Relaxed surfaces of CaLaCrTiO6 (Pc)

Miller indices refer to the conventional cell with roughly a = 5.5 Å, b = 5.6 Å, c = 9.5 Å, beta = 125.2°. A slab's termination, or an adsorbate's site, needn't be the most stable one. Unless it was free, the lattice is the bulk crystal's, which may come from another functional.

A (010) slab (4 Ca, 4 Cr, 4 La, 24 O and 4 Ti atoms), relaxed in r2SCAN+U:
40
Lattice="5.4495 0 0 -0.0002 7.7152 0 0 0 26.272" pbc="T T F"
O 4.335 1.989 8.074
O 4.405 5.7 8.083
O 2.329 3.822 8.783
Ca 5.253 7.684 8.925
Ti 2.854 1.99 9.105
La 5.389 3.895 9.075
Cr 2.827 5.752 9.073
O 2.916 0.008 9.168
O 1.068 1.674 10.093
O 1.05 6.02 10.161
O 3.752 2.278 10.674
O 3.747 5.456 10.696
La 2.585 7.704 11.608
Cr 5.403 1.946 11.726
O 0.324 3.87 11.707
Ti 5.405 5.746 11.745
O 5.038 7.702 11.774
Ca 2.661 3.87 12.071
O 1.492 1.686 12.93
O 1.467 6.023 12.939
O 4.192 2.165 13.334
O 4.217 5.544 13.342
Ca 5.385 0.012 14.201
Ti 2.68 1.889 14.527
O 2.314 3.844 14.499
Cr 2.678 5.803 14.546
O 3.048 0.013 14.566
La 5.31 3.846 14.663
O 1.022 1.599 15.576
O 1.027 6.136 15.598
O 3.774 2.163 16.111
O 3.792 5.532 16.179
O 0.191 3.865 17.104
La 2.664 0.037 17.197
Cr 0.102 1.895 17.199
Ti 0.129 5.848 17.167
Ca 2.528 3.827 17.347
O 5.053 7.68 17.49
O 1.68 1.843 18.189
O 1.61 5.847 18.199

A (11-3) slab (8 Ca, 8 Cr, 8 La, 48 O and 8 Ti atoms), relaxed in r2SCAN+U with the first 32 atoms held:
80
Lattice="7.7302 0 0 0.0467 10.9215 0 0 0 26.2377" pbc="T T F"
O 1.006 0.674 11.318
La 0.951 3.31 11.645
Cr 2.953 0.657 11.733
Ti 6.821 0.669 11.728
Ca 4.718 3.308 11.653
Cr 2.983 6.123 11.738
Ti 6.844 6.13 11.728
O 1.039 6.489 11.713
O 4.929 5.704 11.753
La 1.18 8.916 11.79
Ca 5.042 8.98 11.864
O 4.9 0.643 12.092
O 2.723 2.23 12.912
O 3.276 7.716 12.895
O 7.053 10.004 12.863
O 7.164 4.637 12.957
O 7.116 1.798 13.305
O 6.617 7.295 13.281
O 2.661 10.385 13.283
O 2.735 4.993 13.351
O 4.895 3.41 14.048
Ca 0.876 6.044 14.383
La 4.839 6.046 14.376
O 4.927 9.225 14.444
La 5.021 0.73 14.52
Ti 2.979 3.405 14.458
Cr 6.841 3.393 14.463
O 1.087 8.439 14.483
Ti 3.002 8.865 14.458
Cr 6.872 8.859 14.468
Ca 1.153 0.794 14.594
O 1.059 3.378 14.822
O 6.756 1.648 8.003
O 2.819 5.137 8.068
O 6.899 7.096 8.07
O 2.863 10.592 8.096
O 4.878 8.847 8.667
La 4.895 0.702 8.895
O 4.885 3.569 8.868
Ca 0.915 0.671 8.955
Cr 6.835 3.209 9.026
Ti 2.918 3.656 9.038
La 5.014 6.156 8.981
O 1.095 3.052 9.069
Ca 1.074 6.322 9.109
Cr 6.81 8.676 9.056
Ti 3.032 9.081 9.085
O 1.075 8.8 9.232
O 7.07 4.986 10.117
O 3.143 7.245 10.062
O 6.655 10.451 10.125
O 3.276 1.857 10.179
O 6.583 2.301 10.666
O 2.804 4.505 10.663
O 6.548 7.722 10.651
O 3.243 9.937 10.692
O 3.115 1.775 15.538
O 6.688 5.015 15.532
O 7.138 10.489 15.524
O 3.237 7.29 15.58
O 6.536 2.238 16.073
O 3.23 4.516 16.068
O 6.683 7.726 16.126
O 2.814 10.014 16.051
Ti 6.847 0.413 17.142
Ti 6.794 5.907 17.129
O 1.049 6.161 17.057
La 1.073 8.711 17.126
O 4.91 0.422 17.184
Cr 3.003 0.849 17.175
O 0.985 0.943 17.244
Cr 3.062 6.31 17.167
Ca 4.852 8.823 17.195
La 1.16 3.394 17.25
Ca 4.928 3.432 17.322
O 4.965 6.122 17.441
O 6.971 9.856 18.146
O 3.079 2.428 18.173
O 6.952 4.412 18.156
O 2.951 7.881 18.159

A (111) slab (8 Ca, 8 Cr, 8 La, 48 O and 8 Ti atoms), relaxed in r2SCAN+U with the first 32 atoms held:
80
Lattice="7.7302 0 0 -0.0469 10.9214 0 0 0 26.2744" pbc="T T F"
O 1.04 4.772 11.332
La 0.95 2.149 11.669
Ca 4.718 2.141 11.667
O 1.012 9.893 11.731
Cr 6.794 10.252 11.747
Ti 2.955 4.797 11.758
Cr 6.825 4.786 11.752
La 1.133 7.465 11.814
Ti 2.932 10.257 11.758
O 4.848 10.667 11.765
Ca 4.995 7.39 11.878
O 4.88 4.81 12.118
O 2.728 3.241 12.92
O 7.006 6.389 12.9
O 3.227 8.678 12.885
O 7.164 0.834 12.994
O 2.735 0.44 13.349
O 7.118 3.626 13.342
O 2.615 5.969 13.281
O 6.565 9.069 13.317
O 4.928 2.036 14.063
Ca 0.829 10.327 14.398
La 4.792 10.334 14.4
Cr 2.983 2.051 14.482
Ti 6.844 2.061 14.489
La 5.021 4.729 14.544
O 4.9 7.158 14.462
Cr 2.953 7.516 14.477
Ti 6.82 7.522 14.489
O 1.006 7.932 14.495
Ca 1.153 4.655 14.609
O 1.038 2.075 14.848
O 2.908 0.289 8.085
O 6.757 3.791 8.051
O 2.833 5.763 8.077
O 6.894 9.244 8.115
O 4.893 7.478 8.691
O 4.951 1.843 8.91
La 4.802 4.902 8.905
Cr 2.949 1.871 9.042
Ca 0.96 4.851 8.98
La 4.868 10.301 9
O 1.029 2.311 9.081
Ti 6.816 2.306 9.079
Cr 2.953 7.345 9.071
Ti 6.766 7.754 9.123
Ca 1.077 10.213 9.106
O 0.968 7.461 9.258
O 7.05 0.48 10.094
O 6.595 5.932 10.123
O 3.064 9.14 10.122
O 3.242 3.612 10.214
O 2.81 0.961 10.684
O 6.591 3.151 10.699
O 3.203 6.428 10.701
O 6.509 8.642 10.69
O 7.082 5.872 15.538
O 6.699 0.434 15.57
O 3.12 3.678 15.555
O 3.198 9.084 15.592
O 3.196 0.917 16.121
O 6.55 3.181 16.084
O 2.735 6.356 16.1
O 6.613 8.627 16.107
O 1.055 10.252 17.085
Ti 3.022 4.545 17.173
Cr 6.826 4.974 17.183
O 4.846 5.091 17.178
La 0.946 7.531 17.164
Ca 4.862 7.457 17.216
Ti 3.023 9.998 17.159
Cr 6.778 10.408 17.189
La 1.069 1.991 17.258
O 1.049 4.577 17.28
Ca 4.98 1.857 17.351
O 4.858 10.331 17.468
O 6.974 1.055 18.206
O 3.125 3.057 18.176
O 6.89 6.545 18.165
O 2.914 8.51 18.172

A (10-1) slab (4 Ca, 4 Cr, 4 La, 24 O and 4 Ti atoms), relaxed in r2SCAN+U with the first 16 atoms held:
40
Lattice="5.4826 0 0 0 7.7152 0 0 0 26.1875" pbc="T T F"
O 4.206 0.015 11.388
Ti 4.112 1.94 11.747
La 1.516 3.864 11.72
Cr 4.107 5.785 11.745
Ca 1.159 -0.001 11.792
O 4.044 3.845 12.161
O 2.554 1.621 12.896
O 2.528 6.091 12.918
O 5.306 1.664 13.269
O 5.316 6.061 13.288
O 1.276 3.873 14.113
La 3.967 0.006 14.445
Cr 1.376 1.928 14.47
Ca 4.324 3.857 14.516
Ti 1.371 5.797 14.471
O 1.439 7.703 14.886
O 5.041 1.883 8.082
O 5.079 5.839 8.087
O 1.47 3.894 8.707
Ca 4.017 3.842 8.854
La 4.007 0.053 9.002
Cr 1.167 1.988 9.02
Ti 1.12 5.725 9.057
O 1.48 7.682 9.064
O 2.941 5.545 10.15
O 2.973 2.168 10.173
O 0.28 2.098 10.671
O 0.249 5.607 10.658
O 3.004 2.223 15.531
O 2.999 5.493 15.53
O 0.184 5.605 16.023
O 0.191 2.142 16.063
O 4.214 0.041 17.006
Ti 3.874 1.975 17.12
Cr 3.908 5.774 17.155
Ca 1.219 7.711 17.181
La 1.336 3.924 17.353
O 4.229 3.834 17.588
O 2.354 1.84 18.088
O 2.3 5.886 18.1

A (001) slab (8 Ca, 8 Cr, 8 La, 48 O and 8 Ti atoms), relaxed in r2SCAN+U with the first 32 atoms held:
80
Lattice="5.4826 0 0 0 10.899 0 0 0 31.0979" pbc="T T F"
O 2.929 1.631 13.311
O 2.929 7.08 13.311
O 0.177 1.257 13.354
O 0.177 6.707 13.354
Cr 4.107 0.056 13.618
Ti 1.371 2.78 13.63
Cr 4.107 5.506 13.618
Ti 1.371 8.229 13.63
O 5.316 3.964 13.894
O 2.528 4.333 13.924
O 5.316 9.413 13.894
O 2.528 9.783 13.924
Ca 1.159 0.01 15.547
O 1.439 2.365 15.535
Ca 1.159 5.46 15.547
O 1.439 7.815 15.535
O 4.206 0.414 15.563
La 3.967 2.807 15.554
O 4.206 5.863 15.563
La 3.967 8.256 15.554
O 5.306 3.982 17.211
O 2.554 4.355 17.168
O 5.306 9.431 17.211
O 2.554 9.805 17.168
Ti 4.112 0.055 17.487
Cr 1.376 2.781 17.475
Ti 4.112 5.505 17.487
Cr 1.376 8.231 17.475
O 0.167 1.239 17.751
O 2.954 1.608 17.781
O 0.167 6.688 17.751
O 2.954 7.058 17.781
O 4.266 0.424 7.825
O 1.567 2.384 7.764
La 3.931 2.674 8.037
Ca 1.193 0.218 8.129
O 5.297 4.063 9.43
O 2.694 4.347 9.428
O 5.418 9.448 9.499
O 2.522 9.757 9.484
Ti 4.122 10.748 9.62
Cr 1.383 2.856 9.653
Cr 1.386 8.207 9.903
O 0.16 1.3 9.959
O 2.93 1.588 9.974
Ti 4.123 5.493 9.955
O 0.094 6.752 10.117
O 2.867 6.959 10.175
Ca 4.34 2.595 11.644
La 1.535 0.156 11.651
O 1.275 3.122 11.685
O 4.081 5.008 11.714
La 1.477 5.491 11.683
Ca 4.283 8.232 11.659
O 1.283 8.631 11.717
O 4.046 10.583 11.654
La 1.47 0.03 19.418
O 1.294 3.21 19.382
O 4.05 5.108 19.411
La 1.535 5.651 19.442
Ca 4.333 8.114 19.448
O 4.069 10.478 19.39
Ca 4.266 2.767 19.464
O 1.286 8.538 19.45
O 2.823 1.52 20.947
O 0.108 1.315 20.97
O 2.936 7.017 21.128
Cr 4.109 0.079 21.194
Ti 1.376 2.81 21.157
O 0.155 6.729 21.152
Cr 4.124 5.389 21.423
Ti 1.371 8.364 21.488
O 5.443 3.958 21.64
O 2.527 4.262 21.622
O 5.291 9.45 21.632
O 2.652 9.728 21.639
Ca 1.147 5.555 22.944
La 3.999 8.022 23.098
O 4.278 5.887 23.33
O 1.486 7.814 23.282
